Relaxed structures: Fm-3m AgBr(110) on I-42d CuInSe2(110)

2 cells of AgBr(110) on 1 of CuInSe2(110), with [1-12] along [1-11]; the film is strained by +1.2% and +0.8% in the plane and −1.2% along its normal. The learned potential PET-MAD placed the film on the substrate, for up to three pairs of terminations. DFT then relaxed up to 6 Å on each side of the interface, with the rest of the substrate held and the rest of the film rigid, and the same atoms of each slab alone.

The interface (22 Ag, 22 Br, 11 Cu, 11 In and 22 Se atoms), relaxed in r2SCAN+rVV10:
88
Lattice="7.1032 0 0 -2.3901 6.689 0 0 0 56" pbc="T T F"
Se 2.552 0.927 6.508
Se 4.715 4.078 6.674
Cu 2.667 3.074 7.396
In -1.908 6.515 7.379
Cu 3.309 0.126 8.617
Se 1.193 4.343 8.72
In 5.916 3.265 8.821
Se 5.732 0.689 8.952
Se 2.285 0.762 10.72
In 2.359 3.377 10.844
Cu 4.705 6.684 10.827
Se 4.801 4.273 10.978
Se 5.988 0.937 12.768
In 3.552 0 12.892
Cu -1.195 3.345 12.892
Se 1.099 4.08 13.015
Se 4.65 4.08 14.814
In 0 0 14.938
Cu 2.357 3.345 14.938
Se 2.436 0.937 15.061
Se 1.241 4.282 16.86
Cu 3.552 0 16.983
In -1.195 3.345 16.983
Se 5.845 0.735 17.107
Se 2.294 0.735 18.905
Cu 0 0 19.029
In 2.357 3.345 19.029
Se 4.793 4.282 19.152
Se 5.988 0.937 20.951
In 3.552 0 21.075
Cu -1.195 3.345 21.075
Se 1.099 4.08 21.198
Se 4.631 4.073 22.979
Cu 2.345 3.333 23.112
In -2.382 6.683 23.118
Se 2.444 0.936 23.253
Se 1.164 4.362 24.946
In 5.881 3.315 25.139
Cu 3.563 0.077 25.221
Se 5.887 0.712 25.311
In 2.329 3.243 26.933
Cu -2.174 6.576 27.057
Se 2.459 0.704 27.243
Se 4.752 4.171 27.311
Br 6.195 0.638 29.34
Ag 3.85 1.974 29.254
Br 1.277 4.063 29.278
Ag -0.959 5.673 29.329
Br 4.862 3.878 31.226
Ag 0.2 2.276 31.302
Ag 2.608 5.648 31.275
Br 2.551 0.581 31.389
Br 6.098 0.6 33.331
Ag 3.723 2.299 33.322
Br 1.333 3.964 33.255
Ag -1.069 5.579 33.287
Br 2.539 0.608 35.3
Ag 0.166 2.28 35.3
Br 4.896 3.952 35.3
Ag 2.522 5.624 35.3
Br 6.091 0.608 37.305
Ag 3.718 2.28 37.305
Br 1.344 3.952 37.305
Ag -1.029 5.624 37.305
Br 2.539 0.608 39.31
Ag 0.166 2.28 39.31
Br 4.896 3.952 39.31
Ag 2.522 5.624 39.31
Br 6.091 0.608 41.315
Ag 3.718 2.28 41.315
Br 1.344 3.952 41.315
Ag -1.029 5.624 41.315
Br 2.539 0.608 43.32
Ag 0.166 2.28 43.32
Br 4.896 3.952 43.32
Ag 2.522 5.624 43.32
Ag 3.706 2.284 45.263
Ag -1.04 5.629 45.263
Br 6.09 0.611 45.371
Br 1.343 3.956 45.371
Br 2.543 0.601 47.264
Br 4.9 3.945 47.264
Ag 0.181 2.283 47.556
Ag 2.537 5.628 47.556
Ag 3.741 2.258 49.074
Ag -1.006 5.602 49.074
Br 6.115 0.606 49.464
Br 1.368 3.951 49.464

The strained slab of Fm-3m AgBr(110) alone (22 Ag and 22 Br atoms), relaxed in r2SCAN+rVV10:
44
Lattice="7.1032 0 0 -2.3901 6.689 0 0 0 34.56" pbc="T T F"
Br 6.34 0.59 6.916
Br 1.054 4.551 6.916
Ag -1.147 5.771 7.552
Ag 0.774 2.387 8.382
Ag 5.24 1.188 9.188
Ag 2.364 4.938 9.184
Br 4.9 3.978 9.461
Br 2.523 0.751 9.582
Br 1.29 4.014 11.512
Ag -1.038 5.616 11.498
Br 6.144 0.558 11.605
Ag 3.677 2.35 11.615
Br 2.515 0.614 13.548
Ag 0.142 2.286 13.548
Br 4.872 3.959 13.548
Ag 2.498 5.631 13.548
Br 6.067 0.614 15.553
Ag 3.693 2.286 15.553
Br 1.32 3.959 15.553
Ag -1.053 5.631 15.553
Br 2.515 0.614 17.559
Ag 0.142 2.286 17.559
Br 4.872 3.959 17.559
Ag 2.498 5.631 17.559
Br 6.067 0.614 19.564
Ag 3.693 2.286 19.564
Br 1.32 3.959 19.564
Ag -1.053 5.631 19.564
Br 2.515 0.614 21.569
Ag 0.142 2.286 21.569
Br 4.872 3.959 21.569
Ag 2.498 5.631 21.569
Ag 3.682 2.291 23.511
Ag -1.064 5.635 23.511
Br 6.065 0.618 23.619
Br 1.319 3.963 23.619
Br 2.519 0.608 25.512
Br 4.876 3.952 25.512
Ag 0.157 2.29 25.804
Ag 2.513 5.635 25.804
Ag 3.717 2.264 27.322
Ag -1.03 5.609 27.322
Br 6.09 0.613 27.712
Br 1.344 3.957 27.712
